Relaxed structures: Ia-3 Gd2O3(110) on Pna21 LiB3O5(100)

1 cell of Gd2O3(110) on 2 of LiB3O5(100), with [1-1-1] along [01-1]; the film is strained by −3.3% and −3.5% in the plane and +3.0% along its normal. The learned potential PET-MAD placed the film on the substrate, for up to three pairs of terminations. DFT then relaxed up to 6 Å on each side of the interface, with the rest of the substrate held and the rest of the film rigid, and the same atoms of each slab alone.

The interface (60 B, 40 Gd, 20 Li and 160 O atoms), relaxed in r2SCAN+rVV10:
280
Lattice="5.168 7.3279 0 -5.168 7.3279 0 0 0 53.76" pbc="T T F"
O -1.488 8.09 7.34
O 3.68 8.09 7.34
B -1.754 9.387 7.807
B 3.414 9.387 7.807
B -2.199 7.091 7.913
B 2.969 7.091 7.913
O -0.913 3.017 8.03
O -0.913 10.345 8.03
O -1.585 5.865 8.174
O 3.583 5.865 8.174
O -3.106 9.616 8.243
O 2.062 9.616 8.243
O -3.458 7.278 8.431
O 1.71 7.278 8.431
Li -2.413 4.109 8.566
Li 2.755 4.109 8.566
B -3.704 8.568 8.881
B 1.464 8.568 8.881
B -0.749 6.055 9.263
B -0.749 13.383 9.263
O 0.214 5.122 9.573
O 0.214 12.449 9.573
Li -0.104 3.164 9.696
Li -0.104 10.492 9.696
O 0.797 1.462 10.034
O -0.906 7.159 10.011
O 4.262 7.159 10.011
O 0.797 8.789 10.034
B 1.234 5.503 10.441
B 1.234 12.831 10.441
O -2.909 4.605 10.473
O 2.259 4.605 10.473
B 0.185 0.371 10.815
B 0.185 7.699 10.815
O -3.98 6.656 11.153
O 1.188 6.656 11.153
O -1.386 2.988 11.315
O -1.386 10.316 11.315
B -2.313 4.081 11.695
B 2.855 4.081 11.695
O -0.362 0.922 12.044
O -0.362 8.25 12.044
B -1.377 9.168 12.031
B 3.791 9.168 12.031
O -1.558 5.173 12.348
O 3.61 5.173 12.348
O 1.802 3.636 12.604
Li -2.592 6.838 12.625
Li 2.576 6.838 12.625
O 1.802 10.964 12.604
O -2.439 8.795 12.844
O 2.729 8.795 12.844
B -3.341 9.78 13.252
B 1.827 9.78 13.252
B -0.757 4.875 13.411
B -0.757 12.203 13.411
O 0.145 5.861 13.819
O 0.145 13.188 13.819
Li -0.008 0.49 14.038
Li -0.008 7.818 14.038
O -0.782 3.692 14.059
O -0.782 11.02 14.059
O 1.026 2.155 14.315
O 1.026 9.482 14.315
B 1.218 5.494 14.624
O -2.935 6.413 14.62
O 2.232 6.413 14.62
B 1.218 12.822 14.624
B 0.273 3.248 14.972
B 0.273 10.576 14.972
O 1.223 4.335 15.331
O 1.223 11.663 15.331
O -1.361 7.999 15.483
O 3.807 7.999 15.483
B -2.311 6.912 15.842
B 2.857 6.912 15.842
O -0.351 2.749 16.194
B -1.366 9.158 16.189
B 3.802 9.158 16.189
O -0.351 10.077 16.194
O -1.558 5.818 16.499
O 3.61 5.818 16.499
Li -2.592 4.154 16.776
Li 2.576 4.154 16.776
O -3.366 7.356 16.755
O 1.802 7.356 16.755
O -2.439 9.524 16.995
O 2.729 9.524 16.995
B -3.341 8.539 17.403
B 1.827 8.539 17.403
B -0.757 6.116 17.562
B -0.757 13.444 17.562
O 0.145 5.131 17.97
O 0.145 12.459 17.97
Li -0.008 3.174 18.189
O -0.782 7.3 18.21
O 4.386 7.3 18.21
Li -0.008 10.502 18.189
O 1.026 1.509 18.466
O 1.026 8.837 18.466
O -2.935 4.579 18.771
O 2.232 4.579 18.771
B 1.218 5.498 18.776
B 1.218 12.826 18.776
B 0.273 0.416 19.123
B 0.273 7.744 19.123
O -3.945 6.657 19.482
O 1.223 6.657 19.482
O -1.361 2.993 19.634
O -1.361 10.321 19.634
B -2.311 4.08 19.993
B 2.857 4.08 19.993
O -0.351 0.915 20.345
O -0.351 8.243 20.345
B -1.366 9.162 20.341
B 3.802 9.162 20.341
O -1.558 5.173 20.65
O 3.61 5.173 20.65
O 1.802 3.636 20.906
Li -2.592 6.838 20.927
Li 2.576 6.838 20.927
O 1.802 10.964 20.906
O -2.439 8.795 21.146
O 2.729 8.795 21.146
B -3.341 9.78 21.554
B 1.827 9.78 21.554
B -0.757 4.875 21.713
B -0.757 12.203 21.713
O 0.145 5.861 22.121
O 0.145 13.188 22.121
Li -0.008 0.49 22.34
Li -0.008 7.818 22.34
O -0.782 3.692 22.361
O -0.782 11.02 22.361
O 1.032 2.151 22.612
O 1.025 9.494 22.629
B 1.227 5.501 22.924
O -2.926 6.366 22.944
O 2.225 6.44 22.911
B 1.2 12.802 22.946
B 0.273 3.253 23.259
B 0.248 10.574 23.275
O 1.251 4.332 23.614
O 1.163 11.666 23.69
O -1.389 7.971 23.812
O 3.802 8.045 23.796
B 2.893 6.918 24.129
B -2.287 6.856 24.159
O -0.315 2.757 24.48
O -0.433 10.062 24.497
B -1.407 9.099 24.555
B 3.84 9.177 24.558
O 3.695 5.805 24.681
O -1.514 5.798 24.82
Li 2.81 4.14 24.995
O -3.368 7.212 25.101
O 1.845 7.327 25.065
O -2.459 9.383 25.432
O 2.864 9.451 25.509
Li -3.154 5.033 25.596
B -3.431 8.397 25.744
B 1.953 8.443 25.809
B -0.687 6.056 25.874
B -0.792 13.307 25.859
Li 0.628 3.248 26.084
Li 0.588 10.503 26.109
O 0.186 5.063 26.234
O 0.1 12.347 26.285
O 4.143 7.096 26.604
O -0.763 7.197 26.63
O 0.802 1.414 26.66
O 1.1 8.765 26.843
O 2.328 4.473 26.923
B 1.331 5.362 26.998
B -0.009 0.408 27.466
O -3.129 4.616 27.597
B 0.37 7.674 27.561
O 1.336 6.548 27.707
B 0.728 12.554 27.688
O -4.261 6.681 27.911
O -0.719 1.041 28.544
Gd -2.091 6.604 28.704
Gd -1.675 10.232 28.724
O -0.169 12.028 28.677
O -0.192 8.145 28.762
Gd -1.789 3.058 28.886
O -0.744 4.901 29.11
Gd 3.172 6.282 29.146
O -2.911 8.612 29.196
O 2.331 4.359 29.635
O 1.918 10.219 30.473
Gd -4.488 8.189 30.572
O -3.023 6.263 30.686
O 1.67 6.709 30.742
O -0.529 2.707 30.848
Gd 0.604 4.7 30.863
Gd 0.544 11.979 30.915
O -0.907 10.258 30.995
O 4.412 6.497 31.055
Gd 0.544 8.535 31.073
Gd -1.982 3.05 32.529
O 2.05 4.5 32.698
O -0.748 4.972 32.735
O -3.643 8.461 32.659
Gd -2.35 6.498 32.821
Gd 2.889 6.528 32.781
O -0.738 8.022 32.88
O 1.985 8.559 32.919
O 1.524 11.861 32.948
Gd -1.981 9.967 33.025
O 4.424 6.548 34.432
O -0.944 2.699 34.531
Gd 0.558 4.468 34.492
O -0.446 10.318 34.675
Gd 0.59 1.012 34.756
O 1.626 6.359 34.834
Gd 0.591 8.339 34.755
O -3.044 6.65 34.98
Gd 0.622 12.21 35.017
O 1.925 2.801 35.078
Gd 3.164 6.72 36.443
O -0.359 4.784 36.566
O -0.84 8.137 36.55
O 1.923 8.652 36.605
Gd -1.637 2.849 36.706
Gd -1.698 10.176 36.709
O -0.378 0.909 36.844
O 1.922 11.704 36.807
O -0.85 12.219 36.869
Gd -1.993 6.299 36.967
O 1.916 2.889 38.333
O 2.123 6.356 38.433
Gd 0.629 8.135 38.398
O -3.536 6.655 38.573
Gd 0.589 4.675 38.657
O -0.448 10.024 38.742
Gd 0.591 12.004 38.657
Gd 0.551 1.216 38.915
O -0.941 2.995 38.881
O -0.735 6.461 38.981
Gd -1.995 10.38 40.347
O -3.136 4.46 40.446
O 1.557 8.439 40.472
O -0.741 12.302 40.508
Gd -2.289 6.503 40.605
Gd 2.815 6.5 40.608
O 1.542 4.566 40.748
O 4.424 8.025 40.707
O -3.147 8.542 40.765
Gd 3.184 9.956 40.871
O -0.731 6.546 42.176
O -0.928 10.012 42.277
Gd 0.559 11.779 42.258
Gd 0.576 0.994 42.504
O -0.433 2.983 42.453
Gd 0.601 8.341 42.501
O -3.55 6.345 42.571
Gd 0.622 4.893 42.746
O 2.113 6.656 42.77
O 1.945 10.113 42.847
Gd -2.034 6.718 44.167
O 4.323 8.097 44.299
O -3.241 8.638 44.277
O -0.416 12.099 44.276
Gd -1.672 10.172 44.442
Gd -1.674 2.811 44.506
O -0.381 8.245 44.536
O 1.902 4.394 44.568
O -0.847 4.884 44.572
Gd 3.122 6.322 44.847
O -3.101 6.311 46.019
Gd -4.578 8.045 46.025
O 1.878 10.166 45.967
Gd 0.527 4.671 46.179
Gd 0.557 12.023 46.23
O -0.183 2.695 46.391
O 1.427 6.647 46.359
Gd 0.535 8.639 46.429
O -0.911 10.262 46.528
O 4.469 6.415 46.584

The strained slab of Ia-3 Gd2O3(110) alone (40 Gd and 60 O atoms), relaxed in r2SCAN+rVV10:
100
Lattice="5.168 7.3279 0 -5.168 7.3279 0 0 0 30.72" pbc="T T F"
Gd -1.866 6.776 6.362
O 4.197 8.16 6.364
O -3.108 8.583 6.411
O -0.238 12.041 6.406
O -0.893 4.821 6.584
Gd -1.531 10.174 6.588
Gd -1.687 2.817 6.654
O -0.323 8.169 6.724
O 2.099 4.336 6.799
Gd 3.306 6.22 6.843
Gd -4.486 8.161 8.069
O -2.937 6.369 8.226
O 1.957 10.18 8.156
Gd 0.623 4.712 8.357
O 1.721 6.659 8.405
O -0.458 2.706 8.475
Gd 0.658 11.999 8.451
O 4.487 6.448 8.746
O -0.895 10.315 8.706
Gd 0.595 8.506 8.762
Gd -1.935 3.057 10.179
O 2.033 4.463 10.245
O -3.628 8.458 10.242
O -0.71 4.985 10.313
Gd -2.328 6.512 10.427
Gd 2.921 6.488 10.415
O -0.715 8.027 10.541
O 2.068 8.54 10.594
O 1.591 11.878 10.566
Gd -1.975 9.963 10.68
O -0.906 2.7 12.15
Gd 0.595 4.469 12.111
O 4.461 6.549 12.05
O -0.409 10.319 12.293
Gd 0.627 1.013 12.375
Gd 0.628 8.34 12.373
O 1.664 6.36 12.452
O -3.007 6.651 12.599
Gd 0.659 12.212 12.635
O 1.963 2.802 12.697
Gd 3.201 6.722 14.061
O -0.322 4.785 14.185
O -0.803 8.138 14.168
O 1.96 8.653 14.224
Gd -1.6 2.851 14.325
Gd -1.661 10.177 14.327
O 1.96 11.705 14.425
O -0.341 0.91 14.462
O -0.812 12.22 14.487
Gd -1.955 6.301 14.586
O 1.954 2.89 15.951
Gd 0.667 8.137 16.017
O 2.16 6.358 16.052
O -3.499 6.656 16.191
Gd 0.626 4.677 16.276
Gd 0.628 12.006 16.276
O -0.41 10.025 16.361
Gd 0.588 1.217 16.533
O -0.903 2.996 16.5
O -0.698 6.463 16.6
Gd -1.957 10.381 17.965
O -3.099 4.461 18.064
O 1.594 8.44 18.09
O -0.704 12.303 18.126
Gd -2.252 6.504 18.224
Gd 2.852 6.502 18.227
O 4.461 8.027 18.326
O 1.579 4.568 18.366
O -3.11 8.543 18.383
Gd 3.221 9.957 18.49
O -0.694 6.547 19.795
O -0.891 10.013 19.896
Gd 0.596 11.78 19.877
Gd 0.613 0.995 20.122
O -0.396 2.985 20.072
Gd 0.638 8.342 20.12
O -3.512 6.346 20.19
Gd 0.66 4.894 20.364
O 2.15 6.657 20.388
O 1.983 10.114 20.466
Gd -1.997 6.719 21.785
O 4.361 8.098 21.918
O -3.204 8.639 21.896
O -0.378 12.101 21.895
Gd -1.637 2.812 22.125
Gd -1.635 10.174 22.061
O 1.939 4.395 22.187
O -0.809 4.886 22.191
O -0.344 8.247 22.154
Gd 3.16 6.323 22.466
O -3.063 6.313 23.637
Gd -4.541 8.046 23.643
O 1.915 10.168 23.585
Gd 0.564 4.672 23.797
Gd 0.595 12.024 23.849
O -0.145 2.696 24.01
O 1.465 6.649 23.977
Gd 0.573 8.64 24.048
O -0.873 10.264 24.147
O 4.506 6.417 24.202

The interface (60 B, 40 Gd, 20 Li and 160 O atoms), relaxed in r2SCAN+rVV10:
280
Lattice="5.168 7.3279 0 -5.168 7.3279 0 0 0 53.76" pbc="T T F"
O -1.488 8.09 7.352
O 3.68 8.09 7.352
B -1.754 9.387 7.819
B 3.414 9.387 7.819
B -2.199 7.091 7.925
B 2.969 7.091 7.925
O -0.913 3.017 8.042
O -0.913 10.345 8.042
O -1.585 5.865 8.186
O 3.583 5.865 8.186
O -3.106 9.616 8.255
O 2.062 9.616 8.255
O -3.458 7.278 8.443
O 1.71 7.278 8.443
Li -2.413 4.109 8.577
Li 2.755 4.109 8.577
B -3.704 8.568 8.893
B 1.464 8.568 8.893
B -0.749 6.055 9.275
B -0.749 13.383 9.275
O 0.214 5.122 9.585
O 0.214 12.449 9.585
Li -0.104 3.164 9.708
Li -0.104 10.492 9.708
O 0.797 1.462 10.045
O -0.906 7.159 10.023
O 4.262 7.159 10.023
O 0.797 8.789 10.045
O -2.909 4.605 10.484
O 2.259 4.605 10.484
B 1.234 5.503 10.453
B 1.234 12.831 10.453
B 0.185 0.371 10.826
B 0.185 7.699 10.826
O -3.98 6.656 11.165
O 1.188 6.656 11.165
O -1.386 2.988 11.327
O -1.386 10.316 11.327
B -2.313 4.081 11.707
B 2.855 4.081 11.707
B -1.377 9.168 12.043
B 3.791 9.168 12.043
O -0.362 0.922 12.056
O -0.362 8.25 12.056
O -1.558 5.173 12.36
O 3.61 5.173 12.36
O 1.802 3.636 12.616
Li -2.592 6.838 12.637
Li 2.576 6.838 12.637
O 1.802 10.964 12.616
O -2.439 8.795 12.855
O 2.729 8.795 12.855
B -3.341 9.78 13.264
B 1.827 9.78 13.264
B -0.757 4.875 13.423
B -0.757 12.203 13.423
O 0.145 5.861 13.831
O 0.145 13.188 13.831
Li -0.008 0.49 14.05
Li -0.008 7.818 14.05
O -0.782 3.692 14.071
O -0.782 11.02 14.071
O 1.026 2.155 14.327
O 1.026 9.482 14.327
B 1.218 5.494 14.636
O -2.935 6.413 14.632
O 2.232 6.413 14.632
B 1.218 12.822 14.636
B 0.273 3.248 14.984
B 0.273 10.576 14.984
O 1.223 4.335 15.342
O 1.223 11.663 15.342
O -1.361 7.999 15.495
O 3.807 7.999 15.495
B -2.311 6.912 15.854
B 2.857 6.912 15.854
O -0.351 2.749 16.205
B -1.366 9.158 16.201
B 3.802 9.158 16.201
O -0.351 10.077 16.205
O -1.558 5.818 16.511
O 3.61 5.818 16.511
Li -2.592 4.154 16.788
Li 2.576 4.154 16.788
O -3.366 7.356 16.767
O 1.802 7.356 16.767
O -2.439 9.524 17.006
O 2.729 9.524 17.006
B -3.341 8.539 17.415
B 1.827 8.539 17.415
B -0.757 6.116 17.574
B -0.757 13.444 17.574
O 0.145 5.131 17.982
O 0.145 12.459 17.982
Li -0.008 3.174 18.201
O -0.782 7.3 18.222
O 4.386 7.3 18.222
Li -0.008 10.502 18.201
O 1.026 1.509 18.478
O 1.026 8.837 18.478
O -2.935 4.579 18.783
O 2.232 4.579 18.783
B 1.218 5.498 18.787
B 1.218 12.826 18.787
B 0.273 0.416 19.135
B 0.273 7.744 19.135
O -3.945 6.657 19.494
O 1.223 6.657 19.494
O -1.361 2.993 19.646
O -1.361 10.321 19.646
B -2.311 4.08 20.005
B 2.857 4.08 20.005
O -0.351 0.915 20.357
O -0.351 8.243 20.357
B -1.366 9.162 20.352
B 3.802 9.162 20.352
O -1.558 5.173 20.662
O 3.61 5.173 20.662
O 1.802 3.636 20.918
Li -2.592 6.838 20.939
Li 2.576 6.838 20.939
O 1.802 10.964 20.918
O -2.439 8.795 21.157
O 2.729 8.795 21.157
B -3.341 9.78 21.566
B 1.827 9.78 21.566
B -0.757 4.875 21.725
B -0.757 12.203 21.725
O 0.145 5.861 22.133
O 0.145 13.188 22.133
Li -0.008 0.49 22.352
O -0.782 3.692 22.373
Li -0.008 7.818 22.352
O -0.782 11.02 22.373
O 1.034 2.159 22.63
O 1.021 9.479 22.63
B 1.216 5.514 22.944
O 2.183 6.482 22.923
O -2.961 6.429 22.981
B 1.209 12.817 22.954
B 0.29 3.259 23.272
B 0.265 10.571 23.283
O 1.252 4.345 23.635
O 1.231 11.645 23.628
O -1.382 8.01 23.833
O 3.776 8.085 23.758
B 2.866 6.964 24.116
B -2.287 6.894 24.19
O -0.292 2.757 24.517
O -0.402 10.102 24.502
O 3.692 5.875 24.634
B -1.344 9.131 24.591
B 3.861 9.17 24.563
O -1.469 5.809 24.765
Li -2.193 11.479 24.99
Li -2.539 4.146 25.113
O 1.842 7.371 25.093
O -3.316 7.285 25.168
O -2.35 9.416 25.536
O 2.863 9.484 25.485
B -0.703 13.413 25.735
B 1.925 8.504 25.814
B -0.726 6.03 25.878
B -3.279 8.42 25.885
Li 0.781 3.261 26.102
O 0.173 12.405 26.083
O 0.096 5.02 26.353
O 4.387 7.234 26.441
O -0.755 7.192 26.602
O 2.37 4.622 26.786
O -2.832 4.655 26.939
O -4.099 8.736 26.948
O 1.134 8.779 26.91
B 1.24 12.738 26.925
B 1.326 5.406 26.953
Li 0.271 10.658 27.021
B 0.148 0.267 27.518
B 0.347 7.657 27.539
O -4.075 6.486 27.767
O 1.311 6.536 27.761
O 4.559 7.937 28.669
O -0.281 8.07 28.717
O -0.537 11.309 28.651
Gd -1.942 6.215 28.801
Gd -2.056 9.712 28.997
Gd 3.215 5.72 29.111
Gd 3.178 9.774 29.092
O 1.817 4.021 29.425
O -2.711 4.378 29.594
O -2.915 7.839 29.769
O -0.552 2.57 30.731
Gd 0.589 11.32 30.654
O -0.893 5.949 30.8
O 1.913 9.324 30.752
Gd -4.764 7.878 30.93
O -0.548 13.201 30.938
O 1.948 6.356 30.995
Gd 0.268 7.841 30.964
O -1.022 9.769 31.047
Gd 0.673 4.421 31.227
O -3.295 7.82 32.631
Gd 3.161 9.895 32.624
O 1.627 11.658 32.675
O 2.196 4.061 32.843
Gd -1.974 6.015 32.851
Gd 3.235 6.041 32.868
O 4.283 8.018 32.943
O -0.402 7.692 33.119
O -0.642 4.209 33.219
Gd -1.902 9.483 33.161
Gd -4.522 7.646 34.59
O 1.787 6.239 34.689
O 2.262 9.588 34.715
Gd 0.94 4.195 34.848
O -0.608 13.052 34.75
O -0.605 10.001 34.95
Gd 1.004 11.525 34.851
O -2.891 6.132 34.99
O -3.37 9.484 35.007
Gd 0.635 8.07 35.114
O -0.605 4.15 36.478
Gd 3.261 6.23 36.539
O -0.405 0.671 36.578
O -0.903 7.708 36.722
Gd -1.94 9.687 36.801
Gd 3.229 9.687 36.803
O 2.193 4.34 36.88
O 1.695 11.376 37.027
Gd -1.971 5.816 37.064
O 1.893 7.897 37.125
Gd 0.655 3.978 38.489
O -0.509 9.889 38.597
O -0.99 13.242 38.613
O -3.272 9.374 38.652
Gd 0.288 0.521 38.753
Gd 0.349 7.85 38.755
O -0.971 2.461 38.89
O -0.499 5.807 38.915
O -3.271 6.322 38.853
Gd 0.644 11.727 39.014
O 1.903 7.809 40.379
Gd -1.978 9.891 40.445
O 1.696 4.342 40.48
O 2.187 11.371 40.62
Gd -1.94 6.022 40.704
Gd 3.23 6.023 40.704
O -0.901 8.002 40.789
O 4.76 7.704 40.928
Gd 3.268 9.482 40.961
O -0.614 11.565 41.028
Gd 0.669 7.636 42.349
O -3.392 6.239 42.432
O -0.596 5.701 42.491
O -2.925 9.573 42.453
Gd 1.006 4.192 42.599
Gd 0.951 11.499 42.605
O -0.593 2.667 42.715
O 2.294 6.117 42.785
Gd -4.536 8.077 42.842
O 1.815 9.466 42.767
Gd -1.926 6.21 44.239
O -0.453 7.997 44.245
O -0.622 11.435 44.223
O 4.273 7.714 44.485
Gd -1.96 9.675 44.539
O -2.999 4.342 44.573
Gd 3.224 9.719 44.617
O 1.674 4.038 44.751
O -3.28 7.887 44.845
Gd 3.196 5.817 44.895
O 1.765 9.358 46.146
Gd 0.556 11.212 46.102
O -0.971 5.901 46.208
Gd 0.332 0.505 46.279
Gd 0.259 7.858 46.318
O -0.394 2.526 46.358
Gd 0.538 4.486 46.535
O 1.799 6.251 46.507
O -1.02 9.695 46.527
O -0.285 13.159 46.558

The strained slab of Ia-3 Gd2O3(110) alone (40 Gd and 60 O atoms), relaxed in r2SCAN+rVV10:
100
Lattice="5.168 7.3279 0 -5.168 7.3279 0 0 0 30.72" pbc="T T F"
O -0.381 7.954 6.433
O -0.657 11.432 6.367
Gd -1.828 6.276 6.5
O -2.804 4.317 6.595
O 4.068 7.687 6.559
Gd -1.918 9.69 6.714
Gd 3.326 9.675 6.787
O 1.688 3.971 6.927
Gd 3.205 5.738 6.943
O -3.182 7.783 7.039
Gd 0.701 11.333 8.134
O 1.939 9.395 8.421
O -0.512 2.533 8.451
O -0.985 5.907 8.456
Gd -4.815 7.799 8.52
Gd 0.32 7.85 8.559
O 1.903 6.306 8.738
O -0.963 9.788 8.703
O -0.533 13.098 8.7
Gd 0.684 4.38 8.859
O -3.273 7.798 10.21
Gd 3.176 9.872 10.299
O 1.672 11.658 10.284
O 2.191 4.014 10.477
Gd -1.944 6.004 10.547
Gd 3.252 5.992 10.549
O 4.285 7.978 10.605
O -0.378 7.685 10.753
Gd -1.881 9.459 10.794
O -0.62 4.193 10.871
Gd -4.512 7.618 12.234
O 1.797 6.211 12.333
O 2.272 9.56 12.359
O -0.598 13.025 12.395
Gd 0.951 4.168 12.492
Gd 1.014 11.498 12.495
O -2.881 6.104 12.635
O -0.595 9.973 12.594
O -3.36 9.457 12.652
Gd 0.646 8.043 12.758
O -0.595 4.122 14.123
O -0.395 0.644 14.222
Gd 3.272 6.203 14.183
O -0.893 7.681 14.366
Gd -1.93 9.66 14.445
Gd 3.24 9.659 14.447
O 2.203 4.312 14.524
Gd -1.961 5.788 14.708
O 1.705 11.349 14.671
O 1.904 7.87 14.769
Gd 0.665 3.95 16.133
O -0.499 9.862 16.241
O -3.262 9.347 16.296
O -0.979 13.215 16.257
Gd 0.298 0.493 16.397
Gd 0.359 7.822 16.4
O -0.961 2.433 16.535
O -3.261 6.295 16.497
O -0.489 5.78 16.559
Gd 0.654 11.699 16.658
O 1.913 7.782 18.024
O 1.707 4.314 18.124
Gd -1.968 9.863 18.089
Gd -1.93 5.994 18.348
Gd 3.24 5.995 18.348
O 2.197 11.344 18.264
O -0.891 7.974 18.433
O 4.77 7.676 18.572
Gd 3.278 9.454 18.606
O -0.604 11.537 18.672
Gd 0.68 7.609 19.994
O -0.585 5.673 20.135
O -3.382 6.211 20.076
O -2.915 9.546 20.097
Gd 1.016 4.165 20.243
Gd 0.961 11.471 20.249
O -0.583 2.639 20.36
O 2.304 6.089 20.429
O 1.825 9.439 20.412
Gd -4.526 8.05 20.486
Gd -1.915 6.182 21.883
O -0.442 7.969 21.89
O -0.612 11.408 21.867
O 4.284 7.686 22.13
O -2.989 4.314 22.217
Gd -1.95 9.648 22.184
Gd 3.234 9.691 22.261
O 1.684 4.011 22.396
Gd 3.206 5.79 22.54
O -3.269 7.86 22.489
Gd 0.566 11.185 23.746
O 1.775 9.33 23.79
O -0.961 5.873 23.852
Gd -4.826 7.805 23.924
O -0.384 2.499 24.002
Gd 0.269 7.83 23.962
Gd 0.548 4.459 24.179
O 1.809 6.224 24.151
O -1.01 9.668 24.171
O -0.275 13.131 24.202
